Relaxed crystal structures

BiMg2O4 (Fd-3m), relaxed in r2SCAN:
{"group": "Fd-3m", "origin": 2, "cell": {"a": 8.837}, "sites": [["Bi", "8a", 0.125, 0.125, 0.125], ["Mg", "16d", 0.5, 0.5, 0.5], ["O", "32e", 0.2637, 0.2637, 0.2637]]}

MgO (P63/mmc), relaxed in r2SCAN:
{"group": "P6_3/mmc", "cell": {"a": 2.96, "c": 19.674}, "sites": [["O", "2a", 0, 0, 0], ["Mg", "4f", "1/3", "2/3", 0.0618], ["O", "4f", "2/3", "1/3", 0.1236], ["Mg", "4e", 0, 0, 0.1852], ["O", "2c", "1/3", "2/3", 0.25]]}

Mg13O12(O2) (R-3), relaxed in r2SCAN:
{"group": "R-3", "cell": {"a": 10.827, "c": 7.525}, "sites": [["O", "6c", 0, 0, 0.0948], ["O", "18f", 0.8948, 0.2591, 0.333], ["O", "18f", 0.1483, 0.615, 0.0109], ["Mg", "3b", 0, 0, 0.5], ["Mg", "18f", 0.947, 0.1358, 0.1822], ["Mg", "18f", 0.2306, 0.9194, 0.4994]]}

MgO2 (Pa-3), relaxed in r2SCAN:
{"group": "Pa-3", "cell": {"a": 4.834}, "sites": [["Mg", "4a", 0, 0, 0], ["O", "8c", 0.4112, 0.4112, 0.4112]]}

BiMg35O36 (I4/mmm), relaxed in r2SCAN:
{"group": "I4/mmm", "cell": {"a": 12.776, "c": 8.475}, "sites": [["Bi", "2a", 0, 0, 0], ["Mg", "2b", 0, 0, 0.5], ["Mg", "8i", 0.3401, 0, 0], ["Mg", "8h", 0.1703, 0.1703, 0], ["Mg", "8h", 0.3341, 0.3341, 0], ["Mg", "8j", 0.1669, 0.5, 0], ["Mg", "16n", 0, 0.1719, 0.2528], ["Mg", "4d", 0, 0.5, 0.25], ["Mg", "16k", 0.1662, 0.6662, 0.25], ["O", "8i", 0.1875, 0, 0], ["O", "4c", 0, 0.5, 0], ["O", "16l", 0.3355, 0.1689, 0], ["O", "8j", 0.3316, 0.5, 0], ["O", "4e", 0, 0, 0.2701], ["O", "16n", 0, 0.3358, 0.2522], ["O", "16m", 0.1665, 0.1665, 0.249]]}

BiMg30O32 (P4/mmm), relaxed in r2SCAN:
{"group": "P4/mmm", "cell": {"a": 8.484, "c": 8.477}, "sites": [["Bi", "1a", 0, 0, 0], ["Mg", "2f", 0, 0.5, 0], ["Mg", "1c", 0.5, 0.5, 0], ["Mg", "4j", 0.2573, 0.2573, 0], ["Mg", "2e", 0, 0.5, 0.5], ["Mg", "1d", 0.5, 0.5, 0.5], ["Mg", "4k", 0.2451, 0.2451, 0.5], ["Mg", "8s", 0.2531, 0, 0.2652], ["Mg", "8t", 0.2499, 0.5, 0.2533], ["O", "4l", 0.2602, 0, 0], ["O", "4n", 0.2514, 0.5, 0], ["O", "4m", 0.2671, 0, 0.5], ["O", "4o", 0.2527, 0.5, 0.5], ["O", "2g", 0, 0, 0.2524], ["O", "4i", 0, 0.5, 0.247], ["O", "2h", 0.5, 0.5, 0.2484], ["O", "8r", 0.2486, 0.2486, 0.2483]]}

MgO2 (I4/mcm), relaxed in r2SCAN:
{"group": "I4/mcm", "cell": {"a": 4.38, "c": 5.379}, "sites": [["Mg", "4a", 0, 0, 0.25], ["O", "8h", 0.1198, 0.6198, 0]]}

Mg5O4(O2) (I4/mmm), relaxed in r2SCAN:
{"group": "I4/mmm", "cell": {"a": 2.916, "c": 25.021}, "sites": [["Mg", "2b", 0, 0, 0.5], ["Mg", "4e", 0, 0, 0.123], ["Mg", "4e", 0, 0, 0.2927], ["O", "4e", 0, 0, 0.0307], ["O", "4e", 0, 0, 0.2076], ["O", "4e", 0, 0, 0.3783]]}
